Relaxed structures: I4/mmm BaO2(001) on I-42d ZnSiAs2(110)

6 cells of BaO2(001) on 2 of ZnSiAs2(110), with [100] along [1-10]; the film is strained by +4.3% and −4.1% in the plane and +0.1% along its normal. The learned potential PET-MAD placed the film on the substrate, for up to three pairs of terminations. DFT then relaxed up to 6 Å on each side of the interface, with the rest of the substrate held and the rest of the film rigid, and the same atoms of each slab alone.

The interface (48 As, 36 Ba, 72 O, 24 Si and 24 Zn atoms), relaxed in r2SCAN+rVV10:
204
Lattice="4.6433 6.4012 0 -8.8246 6.4012 0 0 0 57.6" pbc="T T F"
As -5.364 3.942 7.136
As 1.37 3.942 7.136
As -3.099 6.998 7.441
As 3.635 6.998 7.441
Zn -0.705 3.013 7.936
Zn -2.796 9.414 7.936
Si -5.171 6.024 7.958
Si 1.563 6.024 7.958
Zn -4.47 3.272 9.38
Zn 2.264 3.272 9.38
As -6.554 7.196 9.432
As 0.18 7.195 9.432
Si -8.789 6.389 9.468
Si -2.055 6.389 9.468
As -2.142 4.024 9.573
As -4.233 10.425 9.573
As -1.049 0.818 11.426
As -3.14 7.219 11.426
Si -1.048 3.183 11.487
As 1.19 3.961 11.503
Zn -5.44 6.41 11.49
Zn 1.294 6.41 11.49
Si -3.139 9.584 11.487
As -0.901 10.363 11.503
Zn 0 0 13.45
Si -4.412 3.201 13.45
Si 2.322 3.201 13.45
As -2.178 3.96 13.4
Zn -2.091 6.401 13.45
As -4.268 10.362 13.4
As -6.531 7.242 13.499
As 0.202 7.242 13.499
Zn -1.045 3.201 15.427
As -5.486 4.041 15.377
As 1.248 4.041 15.377
Si -5.458 6.401 15.427
Si 1.276 6.401 15.427
Zn -3.136 9.602 15.427
As -3.223 7.161 15.476
As 3.511 7.161 15.476
Si 0 0 17.404
Zn -4.412 3.201 17.404
Zn 2.322 3.201 17.404
Si -2.091 6.401 17.404
As -6.59 7.161 17.354
As 0.144 7.161 17.354
As -2.119 4.041 17.453
As -4.21 10.442 17.453
As -1.074 0.841 19.331
As -3.164 7.242 19.331
Si -1.045 3.201 19.381
As 1.189 3.96 19.43
Zn -5.458 6.401 19.381
Zn 1.276 6.401 19.381
Si -3.136 9.602 19.381
As -0.901 10.362 19.43
As -2.178 3.96 21.308
As -4.268 10.362 21.308
Zn 0 0 21.358
Si -4.412 3.201 21.358
Si 2.322 3.201 21.358
Zn -2.091 6.401 21.358
As -6.531 7.242 21.407
As 0.202 7.242 21.407
Zn -1.045 3.201 23.335
As -5.486 4.041 23.285
As 1.248 4.041 23.285
Si -5.458 6.401 23.335
Si 1.276 6.401 23.335
Zn -3.136 9.602 23.335
As -3.223 7.161 23.384
As 3.511 7.161 23.384
Zn -4.39 3.229 25.313
Zn 2.327 3.209 25.32
Si -2.095 6.389 25.31
As -6.586 7.159 25.269
As 0.143 7.182 25.26
Si -4.182 12.782 25.319
As -2.09 4.024 25.368
As -4.193 10.42 25.362
As -1.072 0.836 27.247
As -3.191 7.222 27.228
Si -0.978 3.215 27.317
As 1.24 3.998 27.327
Zn 1.245 6.432 27.335
Si -3.138 9.59 27.333
As -0.905 10.407 27.348
Zn -5.522 6.486 27.392
Si 0.477 9.232 28.792
Zn -1.769 6.185 28.883
Zn -8.471 6.206 28.98
Si 2.346 3.238 29.324
As -2.077 3.777 29.334
As -4.169 10.251 29.314
As -6.437 7.312 29.433
As 0.352 7.11 29.549
O 1.694 3.899 30.598
O -3.21 7.19 31.981
O -0.84 10.359 31.983
O -3.816 12.52 31.977
O -2.536 1.877 32.052
O -0.394 5.161 32.077
Ba 0.216 2.506 32.524
Ba 2.337 5.537 32.617
Ba -3.559 9.825 32.742
Ba -2.89 4.515 32.756
Ba -5.824 6.659 32.773
Ba -0.579 7.744 32.765
O -6.076 9.263 33.314
O -3.881 12.559 33.436
O -2.549 1.858 33.493
O -0.28 5.061 33.534
O -3.163 7.162 33.457
O -0.891 10.386 33.453
O 0.037 2.378 35.368
O -2.898 4.526 35.378
O 2.376 5.611 35.37
O -5.818 6.607 35.376
O -0.559 7.729 35.379
O -3.459 9.861 35.374
Ba -6.134 9.319 35.937
Ba -0.238 5.042 36.121
Ba -3.197 7.191 36.116
Ba 2.09 8.249 36.102
Ba -0.867 10.383 36.12
Ba -3.821 12.528 36.091
O 0.062 2.384 36.846
O -2.879 4.518 36.846
O 2.384 5.585 36.846
O -5.821 6.652 36.846
O -0.557 7.719 36.846
O -3.499 9.853 36.846
O -0.248 5.052 38.764
O -3.189 7.185 38.764
O 2.074 8.252 38.764
O -6.131 9.319 38.764
O -0.867 10.386 38.764
O -3.809 12.52 38.764
Ba 0.062 2.384 39.509
Ba -2.879 4.518 39.509
Ba 2.384 5.585 39.509
Ba -5.821 6.652 39.509
Ba -0.557 7.719 39.509
Ba -3.499 9.853 39.509
O -0.248 5.052 40.255
O -3.189 7.185 40.255
O 2.074 8.252 40.255
O -6.131 9.319 40.255
O -0.867 10.386 40.255
O -3.809 12.52 40.255
O 0.062 2.384 42.172
O -2.879 4.518 42.172
O 2.384 5.585 42.172
O -5.821 6.652 42.172
O -0.557 7.719 42.172
O -3.499 9.853 42.172
Ba -0.248 5.052 42.917
Ba -3.189 7.185 42.917
Ba 2.074 8.252 42.917
Ba -6.131 9.319 42.917
Ba -0.867 10.386 42.917
Ba -3.809 12.52 42.917
O 0.062 2.384 43.663
O -2.879 4.518 43.663
O 2.384 5.585 43.663
O -5.821 6.652 43.663
O -0.557 7.719 43.663
O -3.499 9.853 43.663
O -0.248 5.052 45.58
O -3.189 7.185 45.58
O 2.074 8.252 45.58
O -6.131 9.319 45.58
O -0.867 10.386 45.58
O -3.809 12.52 45.58
Ba 0.059 2.381 46.314
Ba -2.883 4.515 46.314
Ba 2.38 5.582 46.314
Ba -5.825 6.649 46.314
Ba -0.561 7.716 46.314
Ba -3.503 9.849 46.314
O -0.252 5.054 47.059
O -3.193 7.187 47.059
O 2.07 8.254 47.059
O -6.135 9.321 47.059
O -0.871 10.388 47.059
O -3.813 12.522 47.059
O 0.057 2.38 48.951
O -2.884 4.514 48.951
O 2.379 5.581 48.951
O -5.826 6.648 48.951
O -0.563 7.715 48.951
O -3.504 9.849 48.951
Ba -0.252 5.042 49.687
Ba -3.193 7.176 49.687
Ba 2.07 8.242 49.687
Ba -6.135 9.309 49.687
Ba -0.872 10.376 49.687
Ba -3.813 12.51 49.687
O 0.058 2.376 50.446
O -2.883 4.51 50.446
O 2.38 5.577 50.446
O -5.825 6.644 50.446
O -0.562 7.711 50.446
O -3.503 9.845 50.446

The strained slab of I4/mmm BaO2(001) alone (36 Ba and 72 O atoms), relaxed in r2SCAN+rVV10:
108
Lattice="4.6433 6.4012 0 -8.8246 6.4012 0 0 0 32" pbc="T T F"
O -2.541 1.845 6.755
O -5.482 3.979 6.755
O -0.219 5.046 6.755
O -8.424 6.113 6.755
O -3.161 7.179 6.755
O -6.103 9.313 6.755
Ba 0.09 2.378 7.526
Ba -2.851 4.512 7.526
Ba 2.412 5.579 7.526
Ba -5.793 6.646 7.526
Ba -0.529 7.713 7.526
Ba -3.471 9.847 7.527
O -2.542 1.846 8.245
O -5.484 3.98 8.245
O -0.22 5.047 8.245
O -8.425 6.114 8.245
O -3.162 7.18 8.245
O -6.103 9.314 8.245
O 0.091 2.382 10.156
O -2.851 4.515 10.157
O 2.412 5.582 10.156
O -5.793 6.649 10.157
O -0.529 7.716 10.157
O -3.471 9.85 10.156
Ba -2.54 1.847 10.894
Ba -5.481 3.981 10.893
Ba -0.218 5.048 10.894
Ba -8.423 6.115 10.893
Ba -3.16 7.181 10.893
Ba -6.101 9.315 10.893
O 0.093 2.382 11.634
O -2.849 4.515 11.634
O 2.414 5.582 11.634
O -5.79 6.649 11.634
O -0.527 7.716 11.634
O -3.469 9.85 11.634
O -2.539 1.848 13.552
O -5.481 3.982 13.552
O -0.217 5.049 13.552
O -8.422 6.116 13.552
O -3.159 7.183 13.552
O -6.1 9.316 13.552
Ba 0.093 2.382 14.297
Ba -2.849 4.515 14.297
Ba 2.414 5.582 14.297
Ba -5.79 6.649 14.297
Ba -0.527 7.716 14.297
Ba -3.469 9.85 14.297
O -2.539 1.848 15.042
O -5.481 3.982 15.042
O -0.217 5.049 15.042
O -8.422 6.116 15.042
O -3.159 7.183 15.042
O -6.1 9.316 15.042
O 0.093 2.382 16.96
O -2.849 4.515 16.96
O 2.414 5.582 16.96
O -5.79 6.649 16.96
O -0.527 7.716 16.96
O -3.469 9.85 16.96
Ba -2.539 1.848 17.705
Ba -5.481 3.982 17.705
Ba -0.217 5.049 17.705
Ba -8.422 6.116 17.705
Ba -3.159 7.183 17.705
Ba -6.1 9.316 17.705
O 0.093 2.382 18.45
O -2.849 4.515 18.45
O 2.414 5.582 18.45
O -5.79 6.649 18.45
O -0.527 7.716 18.45
O -3.469 9.85 18.45
O -2.539 1.848 20.368
O -5.481 3.982 20.368
O -0.217 5.049 20.368
O -8.422 6.116 20.368
O -3.159 7.183 20.368
O -6.1 9.316 20.368
Ba 0.089 2.378 21.101
Ba -2.853 4.512 21.101
Ba 2.41 5.579 21.101
Ba -5.794 6.646 21.101
Ba -0.531 7.713 21.101
Ba -3.473 9.847 21.101
O -2.543 1.85 21.847
O -5.485 3.984 21.847
O -0.221 5.051 21.847
O -8.426 6.118 21.847
O -3.163 7.185 21.847
O -6.104 9.318 21.847
O 0.087 2.378 23.739
O -2.854 4.511 23.739
O 2.409 5.578 23.739
O -5.796 6.645 23.739
O -0.533 7.712 23.739
O -3.474 9.846 23.739
Ba -0.222 5.039 24.474
Ba -3.163 7.173 24.474
Ba 2.1 8.239 24.474
Ba -6.105 9.306 24.474
Ba -0.841 10.373 24.474
Ba -3.783 12.507 24.474
O 0.088 2.374 25.233
O -2.853 4.507 25.233
O 2.41 5.574 25.233
O -5.795 6.641 25.233
O -0.531 7.708 25.233
O -3.473 9.842 25.233
